Relaxed structures: I4/m Ba2CaWO6(112) on F-43m ZnTe(110)

1 cell of Ba2CaWO6(112) on 2 of ZnTe(110), with [11-1] along [001]; the film is strained by +2.7% and +2.7% in the plane and −1.7% along its normal. The learned potential PET-MAD placed the film on the substrate, for up to three pairs of terminations. DFT then relaxed up to 6 Å on each side of the interface, with the rest of the substrate held and the rest of the film rigid, and the same atoms of each slab alone.

The strained slab of I4/m Ba2CaWO6(112) alone (14 Ba, 7 Ca, 42 O and 7 W atoms), relaxed in r2SCAN+rVV10:
70
Lattice="0 6.0853 0 -8.606 0 0 0 0 33.6" pbc="T T F"
O -4.301 1.079 7.004
O -0.026 3.674 6.96
Ca -4.305 5.208 7.903
Ba -6.348 1.934 7.975
Ba -2.249 1.928 7.979
O -6.693 5.008 8.239
W -0.003 4.849 8.306
O -1.921 5.043 8.266
O -8.592 0.64 8.783
O -4.304 3.171 9.538
O -4.357 0.368 9.761
O -0.003 3.858 9.814
W -4.305 1.839 10.932
O -2.36 1.83 10.921
Ca -0.006 1.824 10.932
O -6.256 1.916 10.985
Ba -6.317 4.853 11.047
Ba -2.284 4.866 11.057
O -4.313 0.494 12.34
O -4.248 3.229 12.312
O -0.007 0.158 12.517
O -0.086 3.506 12.548
O -6.673 4.841 13.841
Ba -6.444 1.844 13.892
Ba -2.188 1.846 13.881
Ca -4.315 4.888 13.885
O -1.956 4.939 13.928
W -0.012 4.889 13.886
O -8.551 0.185 15.225
O -0.01 3.536 15.253
O -4.31 3.199 15.43
O -4.389 0.462 15.461
W -4.315 1.845 16.798
O -2.369 1.798 16.754
Ca -0.012 1.845 16.798
O -6.259 1.896 16.841
Ba -6.491 4.887 16.794
Ba -2.142 4.886 16.804
O -4.248 3.227 18.137
O -4.313 0.492 18.166
O -0.007 0.155 18.342
O -0.086 3.504 18.374
Ba -6.444 1.842 19.717
Ba -2.188 1.844 19.707
O -6.673 4.839 19.667
Ca -4.315 4.886 19.711
W -0.012 4.887 19.711
O -1.956 4.937 19.753
O -8.551 0.183 21.05
O -0.01 3.533 21.078
O -4.389 0.46 21.286
O -4.31 3.197 21.255
Ba -6.347 4.902 22.545
O -2.378 1.778 22.613
Ba -2.316 4.919 22.557
W -4.326 1.85 22.662
O -6.27 1.864 22.669
Ca -0.018 1.864 22.658
O -4.282 3.319 23.841
O -0.02 5.926 23.787
O -4.327 0.516 24.057
O -0.035 3.075 24.816
W -0.022 4.946 25.3
O -6.712 4.756 25.357
O -1.937 4.779 25.372
Ba -6.38 1.766 25.627
Ba -2.281 1.763 25.625
Ca -4.325 4.576 25.684
O -0.01 0.053 26.636
O -4.329 2.613 26.615

The interface (14 Ba, 7 Ca, 42 O, 18 Te, 7 W and 18 Zn atoms), relaxed in r2SCAN+rVV10:
106
Lattice="0 6.0853 0 -8.606 0 0 0 0 53.76" pbc="T T F"
Te -6.458 4.4 7.292
Te -2.155 4.4 7.292
Zn -4.308 5.62 8.021
Zn -0.005 5.62 8.021
Zn -6.456 3.059 9.553
Zn -2.153 3.059 9.553
Te -4.306 1.528 9.658
Te -0.003 1.528 9.658
Te -6.454 4.547 11.761
Te -2.151 4.547 11.761
Zn -4.302 6.075 11.805
Zn 0.001 6.075 11.805
Te -4.303 1.521 13.927
Te 0 1.521 13.927
Zn -6.455 3.043 13.927
Zn -2.151 3.043 13.927
Zn -4.303 0 16.079
Zn 0 0 16.079
Te -6.455 4.564 16.079
Te -2.151 4.564 16.079
Te -4.303 1.521 18.23
Te 0 1.521 18.23
Zn -6.455 3.043 18.23
Zn -2.151 3.043 18.23
Zn -4.292 6.038 20.326
Zn -8.604 0.032 20.409
Te -6.47 4.561 20.379
Te -2.122 4.553 20.388
Te -4.286 1.576 22.407
Zn -6.488 3.045 22.541
Te -8.595 1.475 22.622
Zn -2.094 3.052 22.568
Zn -4.277 5.633 23.931
Zn -8.561 5.946 24.746
Te -6.35 4.427 24.756
Te -2.195 4.446 24.79
O -8.513 0.647 26.508
O -8.528 3.901 26.938
Ba -6.579 2.319 27.89
Ba -1.819 2.315 27.918
W -8.501 5.428 27.921
Ca -4.194 5.401 27.866
O -6.554 5.524 28.027
O -1.843 5.57 28.066
O -8.467 0.985 29.139
O -4.241 1.047 29.322
O -4.187 3.727 29.277
O -8.502 4.33 29.509
W -4.195 2.419 30.72
O -2.263 2.387 30.711
Ca -8.499 2.451 30.805
O -6.128 2.47 30.766
Ba -6.393 5.486 30.758
Ba -2.005 5.476 30.773
O -4.203 1.075 32.1
O -4.138 3.81 32.072
O -8.502 0.739 32.277
O -8.581 4.087 32.309
Ba -2.078 2.427 33.641
O -6.562 5.422 33.602
W -8.508 5.47 33.646
Ca -4.205 5.469 33.646
Ba -6.334 2.425 33.652
O -1.845 5.52 33.688
O -8.441 0.766 34.985
O -8.506 4.117 35.013
O -4.278 1.043 35.221
O -4.199 3.78 35.19
O -2.259 2.379 36.514
Ca -8.508 2.426 36.558
W -4.205 2.426 36.558
O -6.148 2.477 36.601
Ba -6.38 5.468 36.554
Ba -2.031 5.467 36.565
O -4.203 1.073 37.926
O -4.138 3.808 37.898
O -8.502 0.736 38.103
O -8.581 4.085 38.134
O -6.562 5.42 39.427
Ba -6.334 2.423 39.477
Ba -2.078 2.425 39.467
W -8.508 5.468 39.471
Ca -4.205 5.467 39.471
O -1.845 5.518 39.514
O -8.441 0.764 40.81
O -8.506 4.114 40.839
O -4.278 1.041 41.047
O -4.199 3.778 41.015
Ca -8.51 2.424 42.315
O -2.272 2.366 42.345
W -4.213 2.425 42.376
O -6.148 2.482 42.402
Ba -6.501 5.466 42.409
Ba -1.911 5.465 42.418
O -8.495 0.755 43.84
O -4.235 1.126 43.833
O -4.145 3.776 43.785
O -8.555 4.078 43.856
Ca -4.205 5.474 45.127
Ba -6.694 2.438 45.154
Ba -1.732 2.416 45.151
O -6.542 5.423 45.191
O -1.877 5.518 45.211
W -8.513 5.469 45.41
O -8.48 0.855 46.462
O -8.535 4.01 46.476

The strained slab of I4/m Ba2CaWO6(112) alone (14 Ba, 7 Ca, 42 O and 7 W atoms), relaxed in r2SCAN+rVV10:
70
Lattice="0 6.0853 0 -8.606 0 0 0 0 33.6" pbc="T T F"
O -8.463 0.827 6.882
O -8.537 3.997 6.894
W -8.492 5.459 7.95
Ba -6.666 2.431 8.232
Ba -1.708 2.403 8.221
O -6.525 5.403 8.159
Ca -4.192 5.452 8.229
O -1.858 5.515 8.18
O -8.453 0.769 9.509
O -4.163 3.716 9.526
O -8.516 4.077 9.522
O -4.265 1.059 9.578
Ba -6.485 5.46 10.944
Ba -1.903 5.462 10.948
Ca -8.497 2.417 11.05
W -4.189 2.415 10.989
O -2.253 2.36 10.96
O -6.13 2.477 11.019
O -4.196 1.062 12.341
O -4.131 3.797 12.313
O -8.496 0.726 12.518
O -8.575 4.074 12.549
O -6.556 5.41 13.842
Ba -6.327 2.412 13.893
Ba -2.071 2.414 13.882
W -8.501 5.457 13.886
Ca -4.198 5.457 13.886
O -1.839 5.508 13.929
O -8.434 0.753 15.226
O -8.499 4.104 15.254
O -4.193 3.767 15.431
O -4.272 1.03 15.462
Ca -8.501 2.413 16.799
W -4.198 2.413 16.799
O -2.252 2.366 16.755
O -6.142 2.464 16.842
Ba -6.374 5.456 16.795
Ba -2.024 5.454 16.805
O -4.131 3.795 18.138
O -4.196 1.06 18.166
O -8.496 0.724 18.343
O -8.575 4.072 18.375
Ba -6.327 2.41 19.718
Ba -2.071 2.412 19.707
O -6.556 5.407 19.668
W -8.501 5.455 19.712
Ca -4.198 5.455 19.712
O -1.839 5.505 19.754
O -8.434 0.751 21.051
O -8.499 4.102 21.079
O -4.272 1.028 21.287
O -4.193 3.765 21.256
Ca -8.504 2.411 22.555
W -4.206 2.412 22.617
O -2.265 2.353 22.585
O -6.142 2.469 22.642
Ba -6.494 5.453 22.65
Ba -1.905 5.452 22.659
O -4.139 3.763 24.026
O -8.489 0.742 24.081
O -4.228 1.113 24.073
O -8.548 4.065 24.097
Ba -6.687 2.425 25.395
Ba -1.725 2.403 25.391
O -6.535 5.41 25.431
Ca -4.198 5.462 25.368
O -1.87 5.505 25.452
W -8.506 5.456 25.651
O -8.473 0.842 26.702
O -8.529 3.997 26.716
